Relaxed structures from a DFT study of these cases:
- bis(ethylbenzene)molybdenum adsorbed on a full inhibitor layer of butanal (bound by butanal → C4H7O* + ½ H2; 4.0 per nm²) on bare W(110)
- the reaction [C4H7O]* + Mo(PhEt)2 → [C4H7O]Mo(PhEt)* + PhEt (Mo(PhEt)2 = bis(ethylbenzene)molybdenum) at a full inhibitor layer of butanal (bound by butanal → C4H7O* + ½ H2; 4.0 per nm²) on bare W(110)
- the reaction Mo(PhEt)2 → C16H19Mo* + H* (by C-H scission; Mo(PhEt)2 = bis(ethylbenzene)molybdenum) at a full inhibitor layer of butanal (bound by butanal → C4H7O* + ½ H2; 4.0 per nm²) on bare W(110)
- bis(ethylbenzene)molybdenum adsorbed on a full inhibitor layer of butanal (bound by butanal → C4H7O* + ½ H2; 4.0 per nm²), less one molecule per cell, on bare W(110)
- the reaction Mo(PhEt)2 → C16H19Mo* + H* (by C-H scission; Mo(PhEt)2 = bis(ethylbenzene)molybdenum) at a full inhibitor layer of butanal (bound by butanal → C4H7O* + ½ H2; 4.0 per nm²), less one molecule per cell, on bare W(110)
- the reaction [C4H7O]* + Mo(PhEt)2 → [C4H7O]Mo(PhEt)* + PhEt (Mo(PhEt)2 = bis(ethylbenzene)molybdenum) at a full inhibitor layer of butanal (bound by butanal → C4H7O* + ½ H2; 4.0 per nm²), less one molecule per cell, on bare W(110)

They can include metastable forms and reference structures, such as a clean host or a free molecule. Learned potentials proposed many of the starting structures, and made any amorphous part.

A slab (C36H55MoO5W84), relaxed in r2SCAN+rVV10 with the first 42 atoms held:
181
Lattice="12.9382 0 0 -5.9863 11.47 0 0 0 30" pbc="T T F"
W 3.862 0.273 6
W 11.586 0.819 6
W 6.373 1.365 6
W 1.159 1.912 6
W 8.883 2.458 6
W 3.669 3.004 6
W -1.545 3.55 6
W 6.179 4.096 6
W 0.965 4.643 6
W 8.69 5.189 6
W 3.476 5.735 6
W -1.738 6.281 6
W 5.986 6.827 6
W 0.772 7.374 6
W 8.497 7.92 6
W 3.283 8.466 6
W -1.931 9.012 6
W 5.793 9.558 6
W 0.579 10.104 6
W -4.635 10.651 6
W 3.09 11.197 6
W 0 0 8.235
W 7.724 0.546 8.235
W 2.51 1.092 8.235
W 10.235 1.639 8.235
W 5.021 2.185 8.235
W -0.193 2.731 8.235
W 7.531 3.277 8.235
W 2.317 3.823 8.235
W 10.042 4.37 8.235
W 4.828 4.916 8.235
W -0.386 5.462 8.235
W 7.338 6.008 8.235
W 2.124 6.554 8.235
W -3.09 7.101 8.235
W 4.635 7.647 8.235
W -0.579 8.193 8.235
W 7.145 8.739 8.235
W 1.931 9.285 8.235
W -3.283 9.832 8.235
W 4.441 10.378 8.235
W -0.772 10.924 8.235
W 6.371 1.346 10.419
W 8.696 5.178 10.416
W -1.95 9.019 10.445
W 3.863 0.273 10.478
W 11.605 0.823 10.484
W 1.171 1.905 10.469
W 8.879 2.463 10.476
W 3.663 3.017 10.495
W -1.543 3.556 10.454
W 6.186 4.084 10.487
W 0.96 4.646 10.471
W 3.486 5.726 10.486
W -1.753 6.29 10.481
W 5.967 6.816 10.5
W 0.759 7.382 10.452
W 8.494 7.901 10.482
W 3.276 8.468 10.472
W 5.8 9.54 10.481
W 0.57 10.107 10.479
W -4.648 10.649 10.493
W 3.085 11.202 10.451
W 10.25 1.645 12.556
W 5.02 2.163 12.64
W 7.542 3.257 12.576
W 2.281 3.831 12.63
W -0.386 5.445 12.558
W 7.32 5.965 12.623
W -3.1 7.132 12.602
W 1.934 9.272 12.569
W -3.312 9.815 12.61
W -0.775 10.902 12.608
W 2.533 1.08 12.695
W 2.121 6.592 12.743
W 4.604 7.655 12.669
W 7.097 8.736 12.737
W 4.414 10.399 12.722
W -5.979 11.463 12.652
W 7.71 0.529 12.771
W -0.179 2.717 12.801
W 10.021 4.367 12.768
W 4.822 4.891 12.824
W -0.619 8.164 12.79
C 9.514 0.432 14.43
O 3.463 4.245 14.369
C -1.154 4.271 14.449
O 5.946 8.08 14.382
C 1.176 8.047 14.456
H 10.015 1.444 14.612
C 3.949 1.829 14.592
C 4.365 3.226 14.626
C 6.87 7.066 14.633
O 8.16 0.519 14.707
H 2.815 1.752 14.682
O 10.424 4.429 14.699
H -0.598 5.241 14.658
C 6.382 5.686 14.654
O -0.186 8.155 14.714
H 1.705 9.023 14.693
H -0.317 10.883 14.695
H 5.287 5.722 14.863
C 1.919 6.862 14.923
C 4.337 10.772 14.911
C -0.464 3.078 14.972
H 12.227 0.317 15.07
H -2.067 10.539 15.1
H 7.131 3.719 15.211
H 1.22 6.119 15.315
H -1.208 2.401 15.395
H 5.053 3.493 15.42
H 7.622 7.357 15.365
H 3.724 10.042 15.444
C -1.149 11.027 15.434
H 1.435 3.941 15.538
C 7.138 4.753 15.597
H 8.192 5.048 15.604
H 3.693 7.898 15.58
C 4.63 1.023 15.701
H -2.241 8.581 15.712
C 5.61 11.099 15.669
H 6.195 10.183 15.786
H 5.607 1.481 15.892
C 3.035 7.093 15.923
C 0.672 3.281 15.959
H 3.652 6.191 15.982
H 1.165 2.313 16.113
H -0.777 10.473 16.3
H -1.73 6.276 16.397
C -2.828 8.13 16.499
H 4.036 1.148 16.617
H -4.091 9.866 16.832
H 10.723 1.172 16.933
C -2.531 6.808 16.892
C 11.339 0.274 17.032
C 6.589 4.778 17.023
H 5.553 4.431 17.072
C -3.868 8.849 17.141
H -0.227 4.835 17.192
C 0.199 3.834 17.305
C 2.473 7.408 17.306
H 1.838 8.298 17.271
H 5.7 8.513 17.301
H 6.611 5.796 17.41
H 12.272 0.561 17.525
H 1.855 6.574 17.649
H -0.571 3.195 17.744
H 7.189 4.149 17.685
H 4.816 11.053 17.687
C 9.67 6.199 17.934
H 1.027 3.908 18.017
H 3.259 7.576 18.045
H 9.902 5.187 18.244
C 8.312 8.251 18.185
H 4.909 0.135 18.306
C 5.813 8.448 18.386
H 0.27 9.585 18.424
C 8.627 6.92 18.573
H 7.254 10.044 18.622
H 5.687 7.401 18.671
Mo -2.422 8.129 18.773
H 5.003 9.015 18.848
C 7.172 8.977 18.844
H 0.46 7.201 19.143
H 3.424 0.314 19.226
C -0.423 9.184 19.156
C 4.47 -0.001 19.295
H 8.068 6.457 19.379
C -0.312 7.831 19.564
C -1.451 10.017 19.666
H 7.254 8.869 19.93
H 5.165 1.927 20.022
C 5.213 0.874 20.307
H 6.264 0.585 20.366
C -1.224 7.301 20.51
C -2.373 9.467 20.599
H -1.157 6.26 20.804
C -2.256 8.12 21.028
H -3.178 10.087 20.978
H 4.782 0.77 21.305
H -2.978 7.708 21.723

A slab (C36H55MoO5W84), relaxed in r2SCAN+rVV10 with the first 42 atoms held:
181
Lattice="12.9382 0 0 -5.9863 11.47 0 0 0 30" pbc="T T F"
W 3.862 0.273 6
W 11.586 0.819 6
W 6.373 1.365 6
W 1.159 1.912 6
W 8.883 2.458 6
W 3.669 3.004 6
W -1.545 3.55 6
W 6.179 4.096 6
W 0.965 4.643 6
W 8.69 5.189 6
W 3.476 5.735 6
W -1.738 6.281 6
W 5.986 6.827 6
W 0.772 7.374 6
W 8.497 7.92 6
W 3.283 8.466 6
W -1.931 9.012 6
W 5.793 9.558 6
W 0.579 10.104 6
W -4.635 10.651 6
W 3.09 11.197 6
W 0 0 8.235
W 7.724 0.546 8.235
W 2.51 1.092 8.235
W 10.235 1.639 8.235
W 5.021 2.185 8.235
W -0.193 2.731 8.235
W 7.531 3.277 8.235
W 2.317 3.823 8.235
W 10.042 4.37 8.235
W 4.828 4.916 8.235
W -0.386 5.462 8.235
W 7.338 6.008 8.235
W 2.124 6.554 8.235
W -3.09 7.101 8.235
W 4.635 7.647 8.235
W -0.579 8.193 8.235
W 7.145 8.739 8.235
W 1.931 9.285 8.235
W -3.283 9.832 8.235
W 4.441 10.378 8.235
W -0.772 10.924 8.235
W 6.378 1.351 10.41
W 8.706 5.19 10.426
W 3.087 11.203 10.445
W 3.856 0.259 10.485
W 11.598 0.829 10.478
W 1.173 1.91 10.463
W 8.879 2.466 10.478
W 3.663 3.013 10.496
W -1.544 3.56 10.451
W 6.186 4.083 10.49
W 0.957 4.648 10.474
W 3.483 5.722 10.486
W -1.752 6.286 10.486
W 5.962 6.81 10.488
W 0.759 7.377 10.452
W 8.5 7.914 10.51
W 3.276 8.465 10.469
W -1.955 9.008 10.462
W 5.795 9.541 10.468
W 0.569 10.111 10.469
W -4.65 10.664 10.484
W 0.013 0.015 12.637
W 10.252 1.632 12.555
W 5.033 2.149 12.634
W 7.553 3.255 12.58
W 2.281 3.836 12.642
W -0.378 5.433 12.573
W 7.322 5.964 12.616
W 1.936 9.283 12.559
W -0.775 10.895 12.572
W 2.552 1.08 12.693
W -3.122 7.126 12.684
W 4.602 7.635 12.671
W -0.584 8.159 12.742
W 7.035 8.743 12.664
W 4.399 10.394 12.735
W 7.701 0.539 12.769
W -0.18 2.709 12.782
W 10.036 4.368 12.771
W 4.819 4.89 12.811
W 2.117 6.585 12.758
W -3.273 9.788 12.763
H -5.072 10.132 13.656
C 9.487 0.436 14.433
O 3.502 4.187 14.364
O 5.965 7.992 14.372
C -1.125 4.202 14.475
C 1.189 8.072 14.454
H 10.024 1.422 14.629
C 3.925 1.766 14.574
C 4.38 3.144 14.63
C 6.356 5.595 14.644
C 6.855 6.957 14.633
O 8.132 0.572 14.702
H 2.791 1.713 14.674
O 10.445 4.352 14.702
H -0.567 5.157 14.715
O -0.168 8.201 14.692
H 1.721 9.056 14.658
C -3.143 8.736 14.775
H 5.261 5.624 14.856
H -3.263 7.615 14.862
C 4.245 10.735 14.92
C -0.457 2.987 14.97
C 1.928 6.9 14.951
H 7.075 3.61 15.164
H -2.133 8.896 15.155
H 12.168 0.172 15.252
H -1.204 2.312 15.39
H 5.071 3.395 15.427
H 1.237 6.167 15.379
H 7.616 7.213 15.364
H 3.788 7.871 15.441
H 3.568 10.029 15.405
H -1.588 11.304 15.41
H 1.453 3.828 15.52
C 7.133 4.644 15.547
H 8.191 4.91 15.484
H 7.775 9.141 15.516
C 4.593 0.892 15.634
H 5.678 1.024 15.565
H -4.059 10.465 15.647
C -4.133 9.377 15.776
C 5.474 10.974 15.774
H 1.249 2.134 15.897
C 0.732 3.1 15.906
H -1.925 6.339 15.887
C 3.099 7.146 15.885
H 5.99 10.02 15.894
H 3.659 6.211 15.985
H 10.619 1.05 17.05
C 4.112 1.255 17.041
C 6.677 4.676 17.008
C -1.83 6.261 16.96
C 11.128 0.087 17.147
H 5.592 4.575 17.096
H -0.211 7.685 17.064
H 3.056 1.012 17.18
H 4.23 2.327 17.219
H 9.507 4.819 17.153
H 2.114 8.562 17.213
C 0.367 3.449 17.347
C 2.682 7.628 17.275
C -3.948 9.111 17.251
H -0.072 4.443 17.419
H -2.084 10.2 17.4
H 6.965 5.618 17.481
H 7.18 7.945 17.469
H 7.136 3.862 17.574
C -0.843 7.017 17.633
H 12.029 0.237 17.748
C -2.699 5.409 17.688
H 4.473 10.888 17.695
H 4.684 0.73 17.809
H -0.356 2.737 17.753
H 2.054 6.885 17.774
H 3.556 7.813 17.905
H 1.256 3.428 17.985
C 8.017 8.394 17.995
C -2.859 9.693 17.958
Mo -2.855 7.534 18.53
H 10.048 2.578 18.781
C -0.737 6.929 19.042
C -2.605 5.311 19.099
H 8.446 4.388 19.442
C 8.107 8.274 19.405
C -2.783 9.62 19.373
H -0.001 7.525 19.569
C 9.999 2.934 19.811
C -1.619 6.084 19.767
C 9.454 4.362 19.862
H -1.95 10.076 19.894
H 7.357 7.714 19.951
C -3.769 8.906 20.098
H 11.008 2.885 20.225
H 9.362 2.25 20.375
H -1.546 6.031 20.848
H 9.375 4.699 20.899
H -3.692 8.819 21.175

A slab (C36H55MoO5W84), relaxed in r2SCAN+rVV10 with the first 42 atoms held:
181
Lattice="12.9382 0 0 -5.9863 11.47 0 0 0 30" pbc="T T F"
W 3.862 0.273 6
W 11.586 0.819 6
W 6.373 1.365 6
W 1.159 1.912 6
W 8.883 2.458 6
W 3.669 3.004 6
W -1.545 3.55 6
W 6.179 4.096 6
W 0.965 4.643 6
W 8.69 5.189 6
W 3.476 5.735 6
W -1.738 6.281 6
W 5.986 6.827 6
W 0.772 7.374 6
W 8.497 7.92 6
W 3.283 8.466 6
W -1.931 9.012 6
W 5.793 9.558 6
W 0.579 10.104 6
W -4.635 10.651 6
W 3.09 11.197 6
W 0 0 8.235
W 7.724 0.546 8.235
W 2.51 1.092 8.235
W 10.235 1.639 8.235
W 5.021 2.185 8.235
W -0.193 2.731 8.235
W 7.531 3.277 8.235
W 2.317 3.823 8.235
W 10.042 4.37 8.235
W 4.828 4.916 8.235
W -0.386 5.462 8.235
W 7.338 6.008 8.235
W 2.124 6.554 8.235
W -3.09 7.101 8.235
W 4.635 7.647 8.235
W -0.579 8.193 8.235
W 7.145 8.739 8.235
W 1.931 9.285 8.235
W -3.283 9.832 8.235
W 4.441 10.378 8.235
W -0.772 10.924 8.235
W 6.379 1.349 10.41
W 8.7 5.19 10.426
W 3.859 0.26 10.479
W 11.599 0.827 10.485
W 1.174 1.911 10.458
W 8.88 2.465 10.478
W 3.663 3.011 10.495
W -1.546 3.559 10.453
W 6.183 4.084 10.49
W 0.955 4.646 10.473
W 3.482 5.72 10.487
W -1.755 6.283 10.484
W 5.959 6.815 10.497
W 0.76 7.371 10.452
W 8.493 7.913 10.505
W 3.277 8.464 10.479
W -1.955 9.003 10.453
W 5.796 9.54 10.482
W 0.569 10.105 10.471
W -4.646 10.664 10.474
W 3.09 11.198 10.451
W 0.032 -0.001 12.612
W 10.24 1.64 12.563
W 5.021 2.141 12.63
W 7.544 3.258 12.573
W 2.272 3.826 12.635
W -0.388 5.423 12.576
W 7.317 5.963 12.624
W 1.932 9.277 12.563
W -0.775 10.885 12.57
W 2.531 1.052 12.688
W -3.133 7.137 12.669
W 4.591 7.611 12.682
W -0.587 8.145 12.743
W 7.06 8.747 12.692
W -3.287 9.803 12.717
W 7.692 0.534 12.753
W -0.186 2.7 12.788
W 10.031 4.372 12.77
W 4.806 4.865 12.817
W 2.115 6.58 12.76
W 4.373 10.402 12.78
H 6.148 10.186 13.676
O 3.479 4.174 14.369
O 5.988 7.906 14.355
C 9.413 0.471 14.465
C -1.143 4.196 14.478
C 1.162 8.07 14.452
C 3.911 1.752 14.566
C 4.362 3.132 14.625
O 8.057 0.639 14.695
H 9.974 1.433 14.675
H 2.779 1.697 14.673
O 10.427 4.347 14.705
H -0.585 5.149 14.724
C 6.355 5.518 14.658
C 6.869 6.868 14.654
O -0.197 8.198 14.691
C -3.245 8.761 14.73
H 1.69 9.053 14.66
H -3.324 7.642 14.847
H 5.262 5.554 14.87
C 1.907 6.899 14.95
C -0.476 2.978 14.969
C 4.091 10.734 14.975
H -2.251 8.968 15.135
H 7.057 3.518 15.154
H 11.716 2.299 15.386
H 5.051 3.381 15.425
H 1.218 6.167 15.383
H 7.626 7.133 15.386
H 3.755 7.892 15.442
H 7.63 9.162 15.37
H 3.35 10.071 15.425
H -1.636 11.288 15.408
H 11.998 0.121 15.465
H 5.675 0.964 15.509
H 1.414 3.848 15.545
C 7.132 4.55 15.541
H 8.192 4.805 15.469
H -4.217 10.487 15.539
C 4.589 0.871 15.615
C -4.29 9.4 15.674
H 1.238 2.149 15.915
C 0.702 3.105 15.919
H -1.961 6.367 15.875
C 3.072 7.16 15.887
C 5.262 10.93 15.922
H 3.643 6.232 15.995
H 5.758 9.965 16.065
C 4.177 1.257 17.037
C 6.694 4.58 17.007
C -1.897 6.331 16.953
H 5.608 4.499 17.109
H 9.501 4.824 17.147
H -0.341 7.824 17.056
H 10.327 0.994 17.152
H 3.106 1.108 17.201
H 4.394 2.31 17.228
H 2.072 8.581 17.198
C -4.16 9.134 17.158
C 10.815 0.023 17.274
C 2.638 7.647 17.27
H 7.019 7.879 17.314
C 0.301 3.441 17.354
H -0.183 4.417 17.416
H -2.366 10.319 17.375
H 7.007 5.513 17.483
H 7.145 3.753 17.562
C -0.964 7.15 17.629
H -0.4 2.699 17.745
C -2.748 5.464 17.684
H 4.721 0.673 17.782
H 1.999 6.908 17.762
H 4.114 10.825 17.762
H 11.67 0.154 17.944
H 3.503 7.832 17.913
C 7.818 8.363 17.864
C -3.128 9.765 17.904
H 1.177 3.456 18.009
Mo -3.026 7.602 18.466
H 10.122 2.66 18.86
C -0.894 7.109 19.042
C -2.688 5.409 19.099
C 7.872 8.233 19.276
C -3.091 9.683 19.32
H 8.404 4.399 19.421
H -0.199 7.752 19.569
C -1.756 6.246 19.769
H 7.139 7.625 19.792
C 10.019 3.041 19.877
C 9.399 4.44 19.868
H -2.3 10.179 19.871
C -4.059 8.911 20.008
H 11.016 3.059 20.324
H 9.402 2.34 20.442
H 9.274 4.804 20.892
H -1.714 6.231 20.853
H -4.012 8.816 21.086

A slab (C20H35O5W84), relaxed in r2SCAN+rVV10 with the first 42 atoms held:
144
Lattice="12.9382 0 0 -5.9863 11.47 0 0 0 25" pbc="T T F"
W 3.862 0.273 6
W 11.586 0.819 6
W 6.373 1.365 6
W 1.159 1.912 6
W 8.883 2.458 6
W 3.669 3.004 6
W -1.545 3.55 6
W 6.179 4.096 6
W 0.965 4.643 6
W 8.69 5.189 6
W 3.476 5.735 6
W -1.738 6.281 6
W 5.986 6.827 6
W 0.772 7.374 6
W 8.497 7.92 6
W 3.283 8.466 6
W -1.931 9.012 6
W 5.793 9.558 6
W 0.579 10.104 6
W -4.635 10.651 6
W 3.09 11.197 6
W 0 0 8.235
W 7.724 0.546 8.235
W 2.51 1.092 8.235
W 10.235 1.639 8.235
W 5.021 2.185 8.235
W -0.193 2.731 8.235
W 7.531 3.277 8.235
W 2.317 3.823 8.235
W 10.042 4.37 8.235
W 4.828 4.916 8.235
W -0.386 5.462 8.235
W 7.338 6.008 8.235
W 2.124 6.554 8.235
W -3.09 7.101 8.235
W 4.635 7.647 8.235
W -0.579 8.193 8.235
W 7.145 8.739 8.235
W 1.931 9.285 8.235
W -3.283 9.832 8.235
W 4.441 10.378 8.235
W -0.772 10.924 8.235
W 6.376 1.35 10.414
W 8.696 5.176 10.416
W -1.952 9.015 10.445
W 3.862 0.268 10.477
W 11.603 0.823 10.483
W 1.17 1.908 10.473
W 8.879 2.463 10.476
W 3.653 3.017 10.497
W -1.541 3.555 10.454
W 6.18 4.086 10.491
W 0.961 4.648 10.477
W 3.482 5.721 10.488
W -1.75 6.292 10.484
W 5.969 6.817 10.49
W 0.757 7.381 10.457
W 8.495 7.901 10.478
W 3.271 8.463 10.475
W 5.798 9.542 10.476
W 0.563 10.109 10.486
W -4.652 10.647 10.487
W 3.082 11.203 10.451
W 10.254 1.644 12.558
W 5.054 2.156 12.611
W 7.547 3.258 12.59
W -0.375 5.452 12.562
W 7.322 5.961 12.621
W -3.094 7.125 12.598
W 1.933 9.27 12.574
W -3.313 9.806 12.612
W -0.794 10.915 12.61
W 2.511 1.056 12.671
W 2.314 3.834 12.679
W 4.596 7.636 12.658
W 7.102 8.725 12.722
W 4.408 10.398 12.71
W 6.949 11.462 12.658
W 7.71 0.525 12.777
W -0.172 2.714 12.791
W 10.028 4.364 12.77
W 4.826 4.917 12.785
W 2.11 6.575 12.777
W -0.626 8.184 12.815
C 9.536 0.425 14.435
O 3.623 3.983 14.367
C -1.141 4.262 14.444
O 5.927 8.089 14.357
C 3.924 1.551 14.527
C 1.188 8.074 14.469
H 10.038 1.435 14.621
H 2.779 1.528 14.631
H -0.601 5.243 14.647
C 6.372 5.698 14.646
C 6.848 7.08 14.622
O 8.181 0.508 14.703
C 4.428 2.893 14.689
O 10.439 4.403 14.696
O -0.175 8.216 14.719
H 1.733 9.044 14.695
H 5.273 5.709 14.843
H -1.201 11.014 14.815
C 4.352 10.756 14.9
H 12.258 0.281 15.023
C -0.421 3.088 14.962
C 1.892 6.878 14.961
H 7.095 3.744 15.262
C 4.578 0.481 15.392
H -1.135 2.392 15.404
H 1.168 6.181 15.39
H 7.594 7.38 15.356
H 3.744 10.024 15.435
H 5.126 3.109 15.493
H 1.459 4.022 15.469
H 3.772 7.79 15.497
C 7.125 4.789 15.613
H 8.183 5.064 15.597
C 5.654 11.046 15.623
H 5.554 0.839 15.733
H 6.227 10.12 15.692
C 0.73 3.34 15.92
C 3.045 7.09 15.924
H 3.57 6.137 16.046
H 1.264 2.396 16.078
H -3.236 11.123 16.197
C 3.699 0.056 16.562
C 11.447 0.173 17.017
H 10.846 1.086 16.982
C 6.582 4.878 17.039
H 5.526 4.599 17.085
H -0.253 4.859 17.125
H 3.482 0.913 17.204
H 2.072 8.562 17.193
H -1.797 10.758 17.161
C 0.262 3.904 17.261
C 2.581 7.599 17.288
H 6.666 5.9 17.415
H 12.405 0.415 17.484
H -0.437 3.221 17.75
H 7.137 4.223 17.712
H 1.877 6.9 17.745
H 4.938 10.931 17.662
H 1.105 4.07 17.937
H 3.424 7.729 17.971

A slab (C20H35O5W84), relaxed in r2SCAN+rVV10 with the first 42 atoms held:
144
Lattice="12.9382 0 0 -5.9863 11.47 0 0 0 25" pbc="T T F"
W 3.862 0.273 6
W 11.586 0.819 6
W 6.373 1.365 6
W 1.159 1.912 6
W 8.883 2.458 6
W 3.669 3.004 6
W -1.545 3.55 6
W 6.179 4.096 6
W 0.965 4.643 6
W 8.69 5.189 6
W 3.476 5.735 6
W -1.738 6.281 6
W 5.986 6.827 6
W 0.772 7.374 6
W 8.497 7.92 6
W 3.283 8.466 6
W -1.931 9.012 6
W 5.793 9.558 6
W 0.579 10.104 6
W -4.635 10.651 6
W 3.09 11.197 6
W 0 0 8.235
W 7.724 0.546 8.235
W 2.51 1.092 8.235
W 10.235 1.639 8.235
W 5.021 2.185 8.235
W -0.193 2.731 8.235
W 7.531 3.277 8.235
W 2.317 3.823 8.235
W 10.042 4.37 8.235
W 4.828 4.916 8.235
W -0.386 5.462 8.235
W 7.338 6.008 8.235
W 2.124 6.554 8.235
W -3.09 7.101 8.235
W 4.635 7.647 8.235
W -0.579 8.193 8.235
W 7.145 8.739 8.235
W 1.931 9.285 8.235
W -3.283 9.832 8.235
W 4.441 10.378 8.235
W -0.772 10.924 8.235
W 6.375 1.35 10.414
W 8.697 5.176 10.415
W -1.953 9.014 10.445
W 3.082 11.203 10.449
W 3.861 0.269 10.476
W 11.601 0.823 10.484
W 1.169 1.909 10.472
W 8.878 2.462 10.476
W 3.653 3.018 10.498
W -1.541 3.555 10.453
W 6.179 4.085 10.491
W 0.964 4.648 10.478
W 3.481 5.722 10.492
W -1.749 6.292 10.484
W 5.969 6.819 10.489
W 0.761 7.379 10.46
W 8.494 7.902 10.478
W 3.273 8.46 10.478
W 5.796 9.542 10.476
W 0.562 10.108 10.485
W -4.653 10.647 10.485
W 10.253 1.642 12.558
W 5.059 2.151 12.612
W 7.546 3.259 12.592
W -0.365 5.454 12.563
W 7.325 5.963 12.612
W -3.095 7.124 12.599
W 1.927 9.278 12.569
W -3.318 9.804 12.61
W -0.797 10.918 12.609
W 2.505 1.051 12.668
W 2.317 3.832 12.685
W 4.602 7.633 12.668
W 7.098 8.728 12.72
W 4.408 10.396 12.711
W 6.946 11.459 12.657
W 7.711 0.528 12.775
W -0.172 2.715 12.788
W 10.033 4.365 12.761
W 4.832 4.925 12.773
W 2.118 6.577 12.804
W -0.63 8.185 12.81
O 3.656 3.928 14.341
C 9.534 0.421 14.435
C -1.139 4.269 14.442
C 1.157 8.115 14.447
O 5.955 8.062 14.367
C 3.928 1.502 14.526
H 10.039 1.429 14.621
H 2.783 1.486 14.638
H -0.586 5.242 14.648
C 6.874 7.05 14.632
O 8.178 0.511 14.702
C 4.45 2.835 14.69
O 10.441 4.428 14.69
C 6.401 5.67 14.655
O -0.204 8.245 14.717
H 1.688 9.102 14.655
H -1.182 10.958 14.777
H 5.309 5.661 14.882
C 4.347 10.752 14.9
H 12.253 0.275 15.042
C -0.435 3.083 14.957
C 1.896 6.962 14.987
H 7.162 3.698 15.16
C 4.586 0.419 15.367
H -1.163 2.392 15.385
H 1.186 6.253 15.42
H 7.632 7.353 15.353
H 3.737 10.014 15.425
H 5.141 3.058 15.497
H 1.433 4.011 15.517
C 7.212 4.733 15.547
H 8.266 5.013 15.474
H 3.897 7.652 15.515
C 5.643 11.039 15.634
H 5.559 0.774 15.721
H 6.215 10.112 15.705
C 0.706 3.306 15.934
C 2.99 7.285 16.005
H 1.245 2.359 16.06
H -3.222 11.021 16.147
H 3.6 5.223 16.286
C -2.277 11.424 16.525
H 2.643 8.104 16.651
C 3.319 6.089 16.888
C 11.422 0.161 17.029
H 10.825 1.076 16.989
C 6.782 4.746 17.013
H 5.751 4.413 17.139
H -1.778 10.646 17.103
H 3.484 0.793 17.188
H -0.271 4.782 17.196
C 0.214 3.807 17.291
H 6.852 5.757 17.421
H 12.375 0.397 17.508
H 2.446 5.804 17.48
H 7.427 4.096 17.607
H 4.134 6.318 17.577
H -0.518 3.116 17.717
H 4.902 10.92 17.664
H 1.038 3.908 18.001
